Relaxed point defects in VZnLiO4 (R3)

Each is one defect in a periodic cell, named by the atoms that it adds and removes. Nearby atoms may have rearranged, and its site needn't be the most stable one. Unless it was free, the lattice is the bulk crystal's, which may come from another functional.

One O vacancy (Li12O47V12Zn12), relaxed in r2SCAN:
83
Lattice="7.0729 4.0835 -6.2793 -7.0729 4.0835 -6.2793 0 0 18.838" pbc="T T T"
Zn -1.736 5.769 -8.649
Li 1.146 5.544 -7.063
O -1.948 6.585 -6.893
Li -4.247 3.828 -5.489
O -2.342 4.202 -5.477
V -1.532 5.718 -5.455
O 4.586 5.058 -5.374
O 0.149 5.406 -5.384
O -2.009 6.602 -4.072
Zn 1.584 5.206 -3.978
O 4.509 2.662 -3.865
O -4.797 2.833 -3.908
V 4.123 4.327 -3.914
O -0.344 2.484 -3.789
O 4.608 5.147 -2.513
V -1.303 2.552 -2.357
Zn -4.194 3.821 -2.352
O -2.255 3.972 -2.363
Li -1.498 5.78 -2.377
O 0.456 5.456 -2.299
O -0.349 2.491 -0.941
Zn 1.592 2.31 -0.775
O 2.32 4.093 -0.771
Li 4.246 4.265 -0.761
V 1.304 5.482 -0.822
O -2.21 6.741 -0.804
O -4.721 3.016 -0.658
O 0.264 5.508 0.548
Li -1.279 2.543 0.787
V -4.23 3.838 0.78
O -2.521 4.006 0.783
O 4.721 5.298 0.809
Zn -1.659 5.737 0.759
O 1.971 1.494 0.936
O -4.732 3.006 2.168
Zn 4.17 4.246 2.334
Li 1.162 5.497 2.319
V 1.544 2.343 2.363
O -0.157 2.574 2.38
O 2.268 3.895 2.351
O -2.09 6.592 2.473
O 2.032 1.482 3.759
Zn -1.298 2.631 3.936
Li -4.308 3.811 3.903
O -2.4 4.218 3.926
O 0.041 5.501 3.93
V -1.658 5.758 3.915
O 4.633 5.033 4.049
O -2.102 6.622 5.325
Li 1.599 2.29 5.491
O -4.764 2.791 5.488
O 2.453 4.029 5.503
V 4.158 4.219 5.481
Zn 1.185 5.488 5.487
O -0.357 2.554 5.64
O 4.658 5.076 6.88
Zn -4.226 3.784 7.046
O 2.175 1.341 7.074
V -1.312 2.578 7.074
O -2.298 3.98 7.08
Li -1.709 5.822 7.083
O 0.269 5.623 7.195
O -0.349 2.54 8.48
Zn 1.596 2.342 8.606
O 2.209 4.173 8.641
Li 4.154 4.308 8.61
V 1.217 5.571 8.628
O -4.745 3.011 8.768
O 0.2 5.603 10.007
Li -1.29 2.524 10.199
V -4.241 3.806 10.21
O -2.541 4.004 10.204
O 4.691 5.301 10.205
O 1.98 1.525 10.326
O -4.729 2.985 11.623
Zn 4.115 4.29 11.735
V 1.532 2.342 11.763
O -0.163 2.552 11.774
O 2.226 3.909 11.787
O 2.017 1.464 13.16
Zn -1.301 2.577 13.341
Li 1.527 2.083 14.903
O 2.143 1.298 16.516
